Relaxed structures from a DFT study of Tc on Si's site in Si (Fd-3m)

They can include metastable forms and reference structures, such as a clean host or a free molecule. Learned potentials proposed many of the starting structures, and made any amorphous part.

A periodic cell (Si255Tc, charge +1, net moment 2 μB), relaxed in HSE06:
256
Lattice="-10.8781 10.8781 10.8781 10.8781 -10.8781 10.8781 10.8781 10.8781 -10.8781" pbc="T T T"
Si 9.518 9.519 -9.518
Si 10.877 8.158 -8.16
Si 8.158 10.878 -8.159
Si 9.518 6.799 -6.798
Si 6.798 9.52 -6.799
Si 8.156 8.158 -5.441
Si 13.596 8.158 -5.441
Si 5.439 10.878 -5.439
Si 10.877 10.877 -5.442
Si 4.084 4.085 -4.074
Si 9.518 4.08 -4.079
Si 14.958 4.079 -4.079
Si 6.799 6.8 -4.079
Si 12.237 6.797 -4.082
Si 4.079 9.52 -4.079
Si 9.517 9.518 -4.083
Si 6.798 12.239 -4.079
Si 4.079 14.954 -4.078
Si 5.437 2.718 -2.718
Si 16.315 2.72 -2.718
Si 8.156 5.438 -2.721
Si 13.592 5.437 -2.722
Si 5.437 8.158 -2.721
Si 10.873 8.154 -2.726
Si 2.719 10.879 -2.719
Si 8.156 10.874 -2.721
Si 5.439 13.596 -2.718
Si 2.724 16.317 -2.719
Si 4.079 1.361 -1.355
Si 9.518 1.361 -1.36
Si 14.957 1.359 -1.36
Si 1.359 4.081 -1.357
Si 6.798 4.08 -1.359
Si 12.237 4.076 -1.361
Si 4.079 6.8 -1.36
Si 9.517 6.798 -1.361
Si 1.36 9.519 -1.359
Si 6.795 9.518 -1.361
Si 12.236 9.517 -1.373
Si 4.078 12.238 -1.36
Si 1.359 14.959 -1.361
Si -0.001 0.001 0.002
Si 5.439 -0.001 0.002
Si 10.877 -0.001 0
Si 16.317 0.001 -0.001
Si 2.718 2.721 0.002
Si 8.156 2.718 -0.001
Si 13.596 2.717 -0.001
Si -0.001 5.441 0.002
Si 5.436 5.437 -0.001
Si 10.873 5.432 -0.004
Si 16.315 5.437 0.002
Si 13.575 8.147 -0.012
Si 2.718 8.159 0
Si 8.151 8.154 -0.004
Si 0.002 10.88 0
Si 5.436 10.877 -0.001
Si 10.866 10.856 -0.012
Si 2.72 13.599 -0.001
Si 8.156 13.596 0.002
Si 0.002 16.319 -0.001
Si 4.079 -1.36 1.36
Si 9.518 -1.359 1.361
Si 14.958 -1.359 1.36
Si 1.359 1.36 1.36
Si 6.798 1.36 1.361
Si 12.237 1.359 1.36
Si 17.676 1.359 1.36
Si -1.36 4.079 1.359
Si 4.078 4.079 1.361
Si 9.516 4.076 1.36
Si 14.957 4.075 1.359
Si 1.36 6.799 1.36
Si 6.795 6.797 1.36
Si 12.236 6.785 1.358
Si -1.355 9.518 1.36
Si 4.078 9.518 1.36
Si 9.504 9.517 1.359
Si 1.361 12.239 1.359
Si 6.794 12.238 1.359
Si -1.356 14.959 1.359
Si 4.079 14.957 1.36
Si 1.36 17.677 1.36
Si 5.439 -2.72 2.72
Si 10.877 -2.717 2.721
Si 16.318 -2.717 2.719
Si 2.719 0 2.719
Si 8.158 0 2.72
Si 13.597 0 2.72
Si -0.001 2.72 2.72
Si 5.439 2.72 2.719
Si 10.876 2.717 2.719
Si 16.317 2.718 2.72
Si -2.718 5.437 2.724
Si 2.719 5.439 2.72
Si 8.156 5.437 2.715
Si 13.597 5.431 2.719
Si 10.866 8.147 2.697
Si 0.002 8.158 2.721
Si 5.436 8.158 2.719
Si -2.711 10.879 2.72
Si 2.719 10.878 2.72
Si 8.15 10.878 2.719
Si 0.002 13.599 2.719
Si 5.437 13.598 2.721
Si 2.72 16.317 2.719
Si 4.079 -4.079 4.078
Si 9.516 -4.076 4.08
Si 14.957 -4.074 4.08
Si 1.359 -1.36 4.078
Si 6.798 -1.359 4.079
Si 12.237 -1.358 4.08
Si -1.36 1.36 4.078
Si 4.079 1.36 4.079
Si 9.517 1.359 4.08
Si 14.957 1.36 4.08
Si -4.078 4.076 4.079
Si 1.36 4.079 4.079
Si 6.798 4.079 4.08
Si 12.237 4.075 4.079
Si -1.357 6.797 4.08
Si 4.078 6.798 4.08
Si 9.513 6.794 4.084
Si 14.958 6.785 4.08
Si -4.065 9.517 4.08
Si 1.361 9.518 4.08
Si 6.794 9.518 4.08
Si 12.202 9.483 4.114
Si -1.354 12.239 4.08
Si 4.079 12.238 4.08
Si 9.504 12.239 4.08
Si -4.074 14.963 4.084
Si 1.361 14.958 4.079
Si 5.437 -5.437 5.44
Si 10.873 -5.432 5.444
Si 16.315 -5.436 5.437
Si 8.156 -2.718 5.44
Si 13.596 -2.717 5.44
Si 5.439 0.001 5.437
Si 10.877 0.001 5.44
Si -2.718 2.718 5.44
Si 2.72 2.72 5.437
Si 8.159 2.72 5.438
Si 13.598 2.718 5.44
Si -5.435 5.433 5.444
Si 0.002 5.437 5.44
Si 5.439 5.441 5.438
Si 10.879 5.437 5.437
Si -2.713 8.154 5.444
Si 2.72 8.158 5.44
Si 8.156 8.16 5.437
Si 0.002 10.877 5.44
Si 5.436 10.879 5.44
Si -2.717 13.596 5.437
Si 2.719 13.598 5.439
Si 8.152 13.602 5.444
Si -0.001 16.315 5.437
Si -5.427 10.856 5.451
Si 9.517 -6.798 6.8
Si 6.798 -4.08 6.799
Si 12.237 -4.075 6.801
Si 4.079 -1.361 6.794
Si 9.517 -1.36 6.799
Si 1.359 1.36 6.794
Si 6.799 1.36 6.796
Si 12.237 1.359 6.799
Si -1.36 4.079 6.799
Si 4.079 4.08 6.796
Si 9.518 4.079 6.799
Si -4.078 6.798 6.8
Si 1.359 6.798 6.8
Si 6.798 6.798 6.799
Si 12.233 6.795 6.802
Si -6.797 9.518 6.813
Si -1.356 9.518 6.801
Si 4.078 9.518 6.799
Si 9.514 9.513 6.803
Si -4.075 12.243 6.803
Si 1.361 12.237 6.799
Si 6.795 12.238 6.8
Si 10.873 -8.154 8.165
Si 8.157 -5.438 8.16
Si 13.592 -5.437 8.161
Si 5.437 -2.718 8.157
Si 10.877 -2.717 8.161
Si 2.719 0 8.151
Si 8.16 0.005 8.157
Si 0.002 2.718 8.157
Si 5.443 2.724 8.154
Si 10.88 2.721 8.157
Si -2.718 5.438 8.16
Si 2.724 5.44 8.158
Si 8.16 5.441 8.157
Si -5.434 8.154 8.165
Si 0.002 8.158 8.161
Si 5.44 8.16 8.157
Si 10.88 8.161 8.16
Si -8.159 10.879 8.166
Si -2.718 10.874 8.16
Si 2.719 10.878 8.159
Si 8.157 10.883 8.16
Si -0.001 13.596 8.157
Si 9.517 -9.518 9.521
Si 6.799 -6.799 9.518
Si 4.084 -4.085 9.513
Si 9.518 -4.08 9.518
Si 6.803 -1.365 9.514
Si -1.365 1.365 9.513
Si 4.08 1.36 9.505
Si 9.521 1.361 9.518
Si -4.08 4.08 9.518
Si 1.355 4.084 9.514
Si 6.8 4.08 9.518
Si -6.798 6.798 9.522
Si -1.36 6.799 9.519
Si 4.079 6.802 9.518
Si 9.518 6.799 9.518
Si -9.519 9.518 9.523
Si -4.078 9.519 9.522
Si 1.36 9.519 9.519
Si 6.799 9.518 9.518
Si 8.156 -8.158 10.88
Si 8.161 -2.718 10.88
Si 5.451 0.022 10.867
Si 2.741 2.73 10.868
Si 8.164 2.724 10.875
Si -5.438 5.437 10.88
Si 0.002 5.442 10.88
Si 5.443 5.445 10.874
Si -8.158 8.158 10.88
Si -2.718 8.158 10.88
Si 2.72 8.16 10.878
Si 8.16 8.16 10.877
Si 6.803 -4.084 12.233
Si 4.115 -1.396 12.202
Si 1.323 1.396 12.202
Si 6.812 1.361 12.238
Si -1.365 4.085 12.233
Si 4.08 4.093 12.238
Si -4.08 6.799 12.237
Si 1.359 6.804 12.238
Si 6.8 6.802 12.238
Si 5.451 -2.731 13.62
Tc 2.72 0 13.597
Si -0.012 2.732 13.62
Si 5.451 2.731 13.577
Si -2.722 5.441 13.602
Si 2.719 5.447 13.598
Si 8.161 5.441 13.593
Si 4.115 1.396 14.994
Si -4.083 4.081 14.958
Si 1.358 4.094 14.959
Si 2.742 -2.73 16.328
Si -0.012 0.023 16.328
Si 2.697 2.732 16.329
Si 1.358 1.361 17.691

A periodic cell (Si255Tc, net moment 1 μB), relaxed in HSE06:
256
Lattice="-10.8781 10.8781 10.8781 10.8781 -10.8781 10.8781 10.8781 10.8781 -10.8781" pbc="T T T"
Si 9.519 9.519 -9.518
Si 10.879 8.16 -8.159
Si 8.158 10.878 -8.158
Si 9.52 6.801 -6.798
Si 6.798 9.518 -6.799
Si 10.879 5.44 -5.439
Si 8.157 8.158 -5.44
Si 9.519 4.08 -4.078
Si 14.957 4.081 -4.078
Si 6.797 6.797 -4.08
Si 12.237 6.8 -4.079
Si 4.078 9.518 -4.08
Si 9.515 9.518 -4.08
Si 6.796 12.238 -4.081
Si 4.079 14.958 -4.08
Si 10.879 2.72 -2.719
Si 16.316 2.721 -2.718
Si 8.158 5.439 -2.719
Si 13.596 5.441 -2.718
Si 5.438 8.158 -2.721
Si 10.876 8.159 -2.721
Si 2.719 10.878 -2.72
Si 8.154 10.877 -2.722
Si 5.438 13.598 -2.72
Si 2.721 16.319 -2.721
Si 4.079 1.359 -1.36
Si 9.52 1.36 -1.358
Si 14.957 1.36 -1.359
Si 1.359 4.079 -1.36
Si 6.797 4.079 -1.362
Si 12.237 4.08 -1.359
Si 4.078 6.798 -1.361
Si 9.517 6.799 -1.359
Si 1.36 9.519 -1.36
Si 6.797 9.517 -1.36
Si 12.231 9.522 -1.363
Si 4.079 12.238 -1.36
Si 9.51 12.238 -1.363
Si 1.36 14.959 -1.361
Si -0.001 0.001 0
Si 5.439 -0.001 0
Si 10.879 0 0.002
Si 16.316 0 0.002
Si 2.72 2.719 -0.001
Si 8.157 2.719 -0.001
Si 13.598 2.72 0.001
Si 0.001 5.439 0
Si 5.438 5.438 -0.001
Si 10.876 5.438 0
Si 2.719 8.158 0
Si 8.156 8.158 0
Si 13.577 8.156 -0.003
Si 0 10.879 0
Si 5.438 10.878 0
Si 10.87 10.876 -0.003
Si 2.72 13.598 0
Si 8.155 13.598 0
Si 0.001 16.319 -0.001
Si 4.078 -1.359 1.359
Si 9.519 -1.36 1.361
Si 14.956 -1.36 1.36
Si 1.36 1.359 1.359
Si 6.798 1.359 1.36
Si 12.238 1.361 1.36
Si 17.676 1.36 1.361
Si -1.358 4.077 1.36
Si 4.078 4.079 1.36
Si 9.515 4.078 1.359
Si 14.957 4.08 1.361
Si 1.36 6.799 1.36
Si 6.797 6.798 1.359
Si 12.231 6.796 1.364
Si -1.358 9.519 1.36
Si 4.079 9.518 1.359
Si 9.514 9.518 1.36
Si 1.36 12.239 1.359
Si 6.797 12.238 1.36
Si -1.358 14.958 1.359
Si 4.079 14.958 1.36
Si 1.36 17.678 1.36
Si 5.437 -2.718 2.72
Si 10.877 -2.72 2.721
Si 16.317 -2.72 2.719
Si 2.719 0 2.72
Si 8.158 0 2.72
Si 13.597 0 2.72
Si 0.001 2.718 2.72
Si 5.437 2.718 2.719
Si 10.877 2.72 2.719
Si 16.317 2.72 2.721
Si -2.715 5.436 2.721
Si 2.719 5.439 2.72
Si 8.154 5.436 2.718
Si 13.597 5.44 2.72
Si 0 8.158 2.72
Si 5.438 8.158 2.719
Si 10.87 8.156 2.717
Si -2.718 10.878 2.72
Si 2.719 10.878 2.72
Si 8.156 10.878 2.72
Si 0 13.598 2.719
Si 5.438 13.598 2.72
Si -2.715 16.32 2.718
Si 2.719 16.318 2.72
Si 4.078 -4.078 4.08
Si 9.515 -4.078 4.08
Si 14.957 -4.08 4.079
Si 1.36 -1.359 4.08
Si 6.798 -1.359 4.08
Si 12.238 -1.36 4.079
Si -1.359 1.359 4.08
Si 4.078 1.359 4.08
Si 9.519 1.36 4.079
Si 14.956 1.361 4.079
Si -4.077 4.078 4.08
Si 1.36 4.079 4.08
Si 6.796 4.077 4.08
Si 12.237 4.08 4.079
Si -1.358 6.798 4.081
Si 4.079 6.799 4.079
Si 9.51 6.796 4.08
Si -4.076 9.518 4.08
Si 1.36 9.518 4.08
Si 6.797 9.519 4.079
Si 12.235 9.507 4.091
Si -1.358 12.238 4.079
Si 4.079 12.239 4.08
Si 9.514 12.238 4.08
Si -4.072 14.961 4.08
Si 1.36 14.958 4.079
Si 5.438 -5.438 5.44
Si 10.876 -5.437 5.439
Si 2.72 -2.719 5.44
Si 8.157 -2.718 5.44
Si 13.598 -2.72 5.439
Si -0.001 -0.001 5.44
Si 5.439 0.001 5.44
Si 10.879 0 5.438
Si 16.316 0 5.438
Si -2.718 2.719 5.44
Si 2.719 2.719 5.44
Si 8.16 2.721 5.438
Si 13.597 2.72 5.439
Si -5.437 5.438 5.439
Si 0.001 5.438 5.44
Si 5.438 5.439 5.439
Si 10.878 5.442 5.437
Si -2.718 8.158 5.439
Si 2.72 8.158 5.44
Si 8.155 8.159 5.439
Si -5.431 10.876 5.442
Si 0 10.878 5.44
Si 5.438 10.879 5.44
Si 10.87 10.881 5.442
Si -2.717 13.598 5.439
Si 2.719 13.598 5.44
Si 9.517 -6.799 6.799
Si 6.797 -4.078 6.801
Si 12.237 -4.079 6.798
Si 4.079 -1.359 6.8
Si 9.52 -1.36 6.797
Si 1.359 1.359 6.8
Si 6.801 1.361 6.798
Si 12.238 1.36 6.798
Si -1.359 4.079 6.801
Si 4.079 4.079 6.799
Si 9.519 4.081 6.798
Si -4.079 6.799 6.799
Si 1.36 6.798 6.8
Si 6.797 6.798 6.8
Si 12.238 6.801 6.797
Si -6.793 9.522 6.802
Si -1.358 9.517 6.8
Si 4.079 9.519 6.799
Si 9.51 9.518 6.802
Si -4.072 12.238 6.802
Si 1.36 12.238 6.799
Si 6.797 12.239 6.8
Si 10.876 -8.159 8.16
Si 8.158 -5.439 8.159
Si 13.596 -5.44 8.157
Si 5.439 -2.717 8.162
Si 10.879 -2.719 8.158
Si 2.719 0 8.159
Si 8.163 0.002 8.156
Si 0 2.717 8.162
Si 5.441 2.719 8.157
Si 10.879 2.721 8.158
Si -2.72 5.439 8.159
Si 2.721 5.438 8.16
Si 8.158 5.439 8.159
Si -5.437 8.159 8.16
Si 0.001 8.158 8.16
Si 5.438 8.159 8.159
Si 10.878 8.161 8.156
Si -8.159 10.878 8.158
Si -2.715 10.877 8.162
Si 2.719 10.878 8.159
Si 8.154 10.88 8.162
Si -5.44 13.595 8.156
Si 9.515 -9.518 9.52
Si 6.797 -6.797 9.519
Si 4.078 -4.077 9.521
Si 9.519 -4.08 9.518
Si 6.807 -1.36 9.515
Si 4.085 1.356 9.515
Si 9.52 1.361 9.518
Si -4.081 4.08 9.518
Si 1.36 4.077 9.521
Si 6.799 4.079 9.519
Si -6.799 6.8 9.518
Si -1.359 6.797 9.519
Si 4.079 6.799 9.519
Si 9.519 6.8 9.517
Si -9.519 9.519 9.518
Si -4.077 9.518 9.52
Si 1.36 9.518 9.519
Si 6.796 9.518 9.52
Si 8.157 -8.158 10.879
Si 5.439 -5.436 10.881
Si 8.161 -2.719 10.878
Si 5.447 0.003 10.875
Si 2.739 2.722 10.876
Si 8.16 2.72 10.878
Si -5.44 5.44 10.878
Si 0 5.436 10.881
Si 5.441 5.441 10.879
Si -8.159 8.159 10.878
Si -2.718 8.158 10.879
Si 2.719 8.158 10.879
Si 8.16 8.16 10.877
Si 6.807 -4.082 12.238
Si 4.081 -1.371 12.226
Si 1.357 1.372 12.226
Si 6.802 1.36 12.238
Si -1.368 4.083 12.238
Si 4.085 4.083 12.242
Si -4.082 6.801 12.238
Si 1.359 6.798 12.239
Si 6.801 6.8 12.237
Si 5.447 -2.722 13.6
Tc 2.719 0 13.598
Si -0.008 2.723 13.6
Si 5.447 2.723 13.596
Si -2.725 5.442 13.6
Si 2.719 5.439 13.598
Si 4.085 -4.082 14.954
Si 4.081 1.372 14.969
Si -4.082 4.08 14.959
Si 1.353 4.083 14.954
Si 2.739 -2.722 16.32
Si -2.722 2.72 16.318
Si 2.699 2.722 16.32
Si 5.439 5.436 16.315
Si 1.353 1.356 17.68
Si 4.078 4.077 17.675

A periodic cell (Si255Tc, charge -1), relaxed in HSE06:
256
Lattice="-10.8781 10.8781 10.8781 10.8781 -10.8781 10.8781 10.8781 10.8781 -10.8781" pbc="T T T"
Si 9.519 9.519 -9.519
Si 10.88 8.161 -8.159
Si 8.158 10.878 -8.158
Si 9.52 6.801 -6.799
Si 6.798 9.517 -6.799
Si 10.878 5.439 -5.439
Si 8.158 8.159 -5.438
Si 9.516 4.078 -4.08
Si 6.797 6.797 -4.08
Si 12.236 6.799 -4.078
Si 4.078 9.517 -4.08
Si 9.518 9.517 -4.078
Si 6.796 12.237 -4.081
Si 4.08 14.959 -4.079
Si 10.878 2.72 -2.719
Si 16.317 2.72 -2.719
Si 2.72 5.442 -2.716
Si 8.159 5.44 -2.718
Si 13.598 5.436 -2.723
Si 5.439 8.159 -2.719
Si 10.881 8.162 -2.716
Si 2.719 10.878 -2.719
Si 8.155 10.879 -2.723
Si 5.439 13.598 -2.719
Si 2.718 16.314 -2.716
Si 9.52 1.359 -1.357
Si 14.956 1.361 -1.359
Si 6.797 4.078 -1.362
Si 12.236 4.081 -1.36
Si 4.078 6.801 -1.357
Si 9.519 6.8 -1.358
Si 14.952 6.797 -1.362
Si 1.358 9.519 -1.359
Si 6.8 9.517 -1.36
Si 4.08 12.237 -1.359
Si 9.516 12.233 -1.362
Si 1.36 14.955 -1.357
Si 5.438 0 -0.002
Si 10.88 0 0.002
Si 16.315 0 0.002
Si 2.719 2.719 -0.002
Si 8.158 2.72 0
Si 13.598 2.722 0.001
Si 0 5.439 0
Si 5.439 5.439 0
Si 10.881 5.442 0.003
Si 2.719 8.161 0.002
Si 8.161 8.162 0.003
Si 5.441 10.878 0.001
Si 2.719 13.596 0.002
Si -0.001 16.317 0
Si 4.078 -1.359 1.358
Si 9.519 -1.361 1.361
Si 14.956 -1.361 1.361
Si 1.36 1.359 1.358
Si 6.798 1.359 1.359
Si 12.238 1.361 1.361
Si 17.676 1.361 1.361
Si -1.358 4.077 1.361
Si 4.078 4.079 1.359
Si 9.518 4.081 1.359
Si 14.956 4.084 1.361
Si 1.358 6.8 1.361
Si 6.8 6.799 1.359
Si 12.237 6.805 1.359
Si 4.08 9.519 1.361
Si 9.524 9.518 1.359
Si 1.358 12.237 1.361
Si 6.803 12.237 1.361
Si 4.08 14.957 1.361
Si 1.36 17.678 1.359
Si 5.437 -2.717 2.72
Si 16.316 -2.722 2.72
Si 2.719 0 2.72
Si 8.158 0 2.72
Si 13.597 0 2.72
Si 0.002 2.718 2.72
Si 5.437 2.718 2.72
Si 10.878 2.722 2.72
Si 16.316 2.722 2.719
Si -2.717 5.436 2.719
Si 2.719 5.439 2.72
Si 8.155 5.436 2.721
Si 13.597 5.446 2.72
Si -0.003 8.159 2.719
Si 5.441 8.159 2.72
Si 10.879 8.16 2.724
Si 2.719 10.878 2.72
Si 8.166 10.878 2.72
Si -0.003 13.597 2.72
Si 5.441 13.597 2.719
Si -2.717 16.32 2.721
Si 2.719 16.317 2.72
Si 4.078 -4.078 4.081
Si 9.518 -4.08 4.081
Si 1.36 -1.359 4.081
Si 6.798 -1.359 4.081
Si 12.238 -1.361 4.079
Si -1.359 1.359 4.081
Si 4.078 1.359 4.081
Si 9.519 1.361 4.079
Si 14.956 1.361 4.079
Si -4.079 4.081 4.081
Si 1.36 4.079 4.081
Si 6.796 4.077 4.079
Si 12.239 4.084 4.078
Si -1.361 6.799 4.081
Si 4.08 6.8 4.079
Si 9.516 6.797 4.074
Si 1.358 9.519 4.079
Si 6.803 9.52 4.078
Si -1.365 12.237 4.078
Si 4.08 12.237 4.079
Si 1.358 14.957 4.079
Si 5.439 -5.439 5.439
Si 2.719 -2.719 5.442
Si 8.158 -2.72 5.439
Si 13.598 -2.722 5.439
Si 0 0 5.442
Si 5.438 0 5.442
Si 10.88 0 5.437
Si 16.315 0 5.437
Si -2.72 2.72 5.439
Si 2.719 2.719 5.442
Si 8.158 2.72 5.44
Si 13.597 2.722 5.439
Si -0.001 5.439 5.439
Si 5.439 5.439 5.44
Si 10.878 5.443 5.439
Si -2.723 8.162 5.436
Si 2.719 8.161 5.437
Si 8.162 8.159 5.439
Si 13.593 8.16 5.438
Si -0.003 10.879 5.439
Si 5.441 10.878 5.439
Si 10.879 10.874 5.438
Si -2.724 13.598 5.439
Si 2.719 13.596 5.437
Si -5.44 16.314 5.439
Si 14.952 -6.797 6.801
Si 6.797 -4.078 6.801
Si 12.236 -4.08 6.799
Si 4.078 -1.359 6.803
Si 9.52 -1.359 6.797
Si 1.361 1.359 6.803
Si 6.799 1.361 6.8
Si 12.238 1.361 6.798
Si -1.359 4.078 6.801
Si 4.08 4.08 6.8
Si 9.519 4.081 6.798
Si -4.081 6.8 6.798
Si 1.36 6.801 6.797
Si 6.8 6.8 6.798
Si 12.243 6.797 6.801
Si -1.361 9.517 6.799
Si 4.08 9.519 6.798
Si 9.516 9.524 6.801
Si -4.078 12.233 6.801
Si 1.358 12.237 6.798
Si 6.8 12.239 6.799
Si 4.078 14.955 6.797
Si 8.159 -5.44 8.158
Si 5.438 -2.719 8.163
Si 10.878 -2.72 8.159
Si 2.719 0 8.166
Si 8.161 -0.001 8.156
Si 0 2.719 8.162
Si 5.436 2.717 8.162
Si 10.877 2.72 8.159
Si -2.721 5.44 8.158
Si 2.718 5.442 8.156
Si 8.157 5.438 8.16
Si -5.442 8.162 8.156
Si -0.001 8.159 8.159
Si 5.439 8.158 8.159
Si 10.878 8.159 8.155
Si -2.717 10.879 8.162
Si 2.719 10.878 8.159
Si 8.155 10.877 8.162
Si -5.44 13.598 8.155
Si 9.518 -9.517 9.517
Si 6.797 -6.797 9.52
Si 12.236 -6.798 9.517
Si 9.516 -4.078 9.52
Si 1.359 -1.36 9.525
Si 6.801 -1.354 9.516
Si 4.079 1.361 9.525
Si 9.517 1.361 9.518
Si -4.078 4.078 9.52
Si 1.365 4.082 9.516
Si 6.797 4.078 9.52
Si -6.798 6.798 9.517
Si -1.359 6.797 9.52
Si 4.08 6.798 9.518
Si 9.519 6.8 9.517
Si -4.079 9.517 9.517
Si 1.36 9.517 9.519
Si 6.796 9.519 9.521
Si -6.8 12.237 9.514
Si 8.158 -8.159 10.878
Si 5.438 -5.435 10.879
Si 2.723 -2.718 10.88
Si 8.155 -2.719 10.879
Si 0.001 0.004 10.88
Si 5.437 -0.004 10.88
Si 10.875 0 10.879
Si -2.716 2.719 10.879
Si 2.715 2.718 10.88
Si 8.155 2.717 10.881
Si -5.439 5.439 10.878
Si 0 5.436 10.879
Si 5.436 5.436 10.881
Si -8.159 8.159 10.876
Si -2.72 8.159 10.878
Si 2.719 8.156 10.879
Si 8.158 8.158 10.878
Si 6.801 -4.081 12.243
Si 9.514 -1.358 12.239
Si 6.792 1.361 12.238
Si -1.362 4.082 12.243
Si 4.08 4.073 12.237
Si 9.517 4.08 12.237
Si -4.082 6.801 12.239
Si 1.361 6.795 12.239
Si 6.799 6.798 12.237
Si 4.064 -1.345 12.253
Si 1.374 1.345 12.253
Si 5.437 -2.718 13.594
Tc 2.719 0 13.598
Si 8.151 0 13.598
Si 0.001 2.718 13.594
Si 5.437 2.718 13.602
Si -2.723 5.442 13.597
Si 2.719 5.432 13.598
Si 0 8.156 13.598
Si 1.374 -1.345 14.943
Si 4.064 1.345 14.943
Si 4.079 -4.073 14.958
Si 6.792 -1.36 14.958
Si -1.354 1.361 14.958
Si -4.078 4.08 14.959
Si 1.359 4.073 14.958
Si 6.801 4.081 14.952
Si 4.078 6.795 14.956
Si 5.436 -5.436 16.314
Si 5.437 0.004 16.316
Si -2.717 2.717 16.314
Si 2.723 2.718 16.316
Si 0.003 5.436 16.314
Si 4.08 -1.36 17.671
Si 1.359 1.361 17.671
Si -1.359 4.078 17.676
Si 2.719 0 19.03
Si 0.003 2.717 19.034
Si 1.361 -1.358 20.392
Si 0 0 21.754
